Relaxed surfaces of Pt2InTl (P-6m2)

Miller indices refer to the conventional cell with roughly a = 4.2 Å, c = 5.5 Å. A slab's termination, or an adsorbate's site, needn't be the most stable one. Unless it was free, the lattice is the bulk crystal's, which may come from another functional.

A (10-10) slab (3 In, 6 Pt and 3 Tl atoms), relaxed in r2SCAN with the first 7 atoms held:
12
Lattice="4.169 0 0 0 5.5853 0 0 0 24.028" pbc="T T F"
Tl 0 2.793 6.08
Pt 2.085 1.344 7.19
Pt 2.085 4.241 7.19
In 0 0 8.362
Tl 2.085 2.793 9.56
Pt 0 1.366 10.764
Pt 0 4.219 10.764
In 2.085 0 11.985
Tl 0 2.793 13.147
Pt 2.085 1.417 14.358
Pt 2.085 4.169 14.358
In 0 0 15.248

A (10-10) slab with H added as an adsorbate (1 H, 6 In, 12 Pt and 6 Tl atoms), relaxed in r2SCAN with the first 14 atoms held:
25
Lattice="4.169 5.5853 0 -4.169 5.5853 0 0 0 24.028" pbc="T T F"
Tl 0 2.793 6.08
Tl 0 8.378 6.08
Pt -2.085 4.241 7.19
Pt 2.085 4.241 7.19
Pt -2.085 6.93 7.19
Pt 2.085 6.93 7.19
In 0 0 8.362
In 0 5.585 8.362
Tl -2.085 2.793 9.56
Tl 2.085 2.793 9.56
Pt 0 1.366 10.764
Pt 0 4.219 10.764
Pt 0 6.952 10.764
Pt 0 9.804 10.764
In -2.085 5.564 11.984
In 2.084 5.607 11.984
Tl 0.001 2.793 13.148
Tl -0.016 8.378 13.148
Pt 2.077 4.193 14.322
Pt -2.092 6.977 14.322
Pt -2.092 4.198 14.456
Pt 2.077 6.973 14.456
In -0.008 5.585 15.322
In 4.161 5.586 15.322
H 2.079 8.378 15.482

A (10-10) slab with H added as an adsorbate (1 H, 6 In, 12 Pt and 6 Tl atoms), relaxed in r2SCAN with the first 14 atoms held:
25
Lattice="4.169 5.5853 0 -4.169 5.5853 0 0 0 24.028" pbc="T T F"
In 0 0 6.289
In 0 5.585 6.289
Pt -2.085 4.17 7.181
Pt 2.085 4.17 7.181
Pt -2.085 7 7.181
Pt 2.085 7 7.181
Tl 0 2.793 8.382
Tl 0 8.378 8.382
In -2.085 5.585 9.56
In 2.085 5.585 9.56
Pt 0 1.366 10.764
Pt 0 4.219 10.764
Pt 0 6.952 10.764
Pt 0 9.804 10.764
Tl 2.085 2.808 11.978
Tl 2.085 8.363 11.978
In -4.159 5.585 13.163
In -0.009 5.585 13.164
Pt -2.084 4.235 14.319
Pt -2.084 6.936 14.319
Pt 2.085 4.206 14.408
Pt 2.085 6.965 14.408
Tl 0.001 2.793 15.517
H 2.086 5.585 15.458
Tl 0.001 8.378 15.517

A (10-10) slab with S added as an adsorbate (6 In, 12 Pt, 1 S and 6 Tl atoms), relaxed in r2SCAN with the first 14 atoms held:
25
Lattice="4.169 5.5853 0 -4.169 5.5853 0 0 0 24.028" pbc="T T F"
Tl 0 2.793 6.08
Tl 0 8.378 6.08
Pt -2.085 4.241 7.19
Pt 2.085 4.241 7.19
Pt -2.085 6.93 7.19
Pt 2.085 6.93 7.19
In 0 0 8.362
In 0 5.585 8.362
Tl -2.085 2.793 9.56
Tl 2.085 2.793 9.56
Pt 0 1.366 10.764
Pt 0 4.219 10.764
Pt 0 6.952 10.764
Pt 0 9.804 10.764
In 2.085 5.527 12.018
In -2.084 5.643 12.018
Tl 0.017 2.793 13.141
Tl -0.009 8.378 13.14
Pt -2.082 4.158 14.338
Pt 2.087 7.013 14.336
Pt 2.088 4.205 14.535
Pt -2.081 6.965 14.533
In -4.166 5.585 15.284
In 0.003 5.586 15.285
S -2.065 8.377 16.367

A (10-10) slab with S added as an adsorbate (6 In, 12 Pt, 1 S and 6 Tl atoms), relaxed in r2SCAN with the first 14 atoms held:
25
Lattice="4.169 5.5853 0 -4.169 5.5853 0 0 0 24.028" pbc="T T F"
In 0 0 6.289
In 0 5.585 6.289
Pt -2.085 4.17 7.181
Pt 2.085 4.17 7.181
Pt -2.085 7 7.181
Pt 2.085 7 7.181
Tl 0 2.793 8.382
Tl 0 8.378 8.382
In -2.085 5.585 9.56
In 2.085 5.585 9.56
Pt 0 1.366 10.764
Pt 0 4.219 10.764
Pt 0 6.952 10.764
Pt 0 9.804 10.764
Tl -2.085 2.829 12.003
Tl -2.085 8.342 12.003
In 0.028 5.585 13.175
In 4.155 5.585 13.175
Pt 2.091 4.224 14.342
Pt 2.091 6.946 14.34
Pt -2.078 4.167 14.394
Pt -2.076 7.003 14.395
Tl 0.007 2.79 15.757
Tl 0.008 8.38 15.769
S -2.061 5.584 16.22

A (10-10) slab with S added as an adsorbate (6 In, 12 Pt, 1 S and 6 Tl atoms), relaxed in r2SCAN with the first 14 atoms held:
25
Lattice="4.169 5.5853 0 -4.169 5.5853 0 0 0 24.028" pbc="T T F"
In 0 0 6.289
In 0 5.585 6.289
Pt -2.085 4.17 7.181
Pt 2.085 4.17 7.181
Pt -2.085 7 7.181
Pt 2.085 7 7.181
Tl 0 2.793 8.382
Tl 0 8.378 8.382
In -2.085 5.585 9.56
In 2.085 5.585 9.56
Pt 0 1.366 10.764
Pt 0 4.219 10.764
Pt 0 6.952 10.764
Pt 0 9.804 10.764
Tl -2.065 2.782 11.973
Tl 2.065 2.782 11.973
In 0 5.811 13.15
In 0 10.967 13.187
Pt -1.759 4.178 14.409
Pt 1.759 4.178 14.409
Pt -2.305 6.888 14.409
Pt 2.305 6.888 14.409
S 0 2.626 15.205
Tl 0 8.557 15.353
Tl 0 5.464 16.524
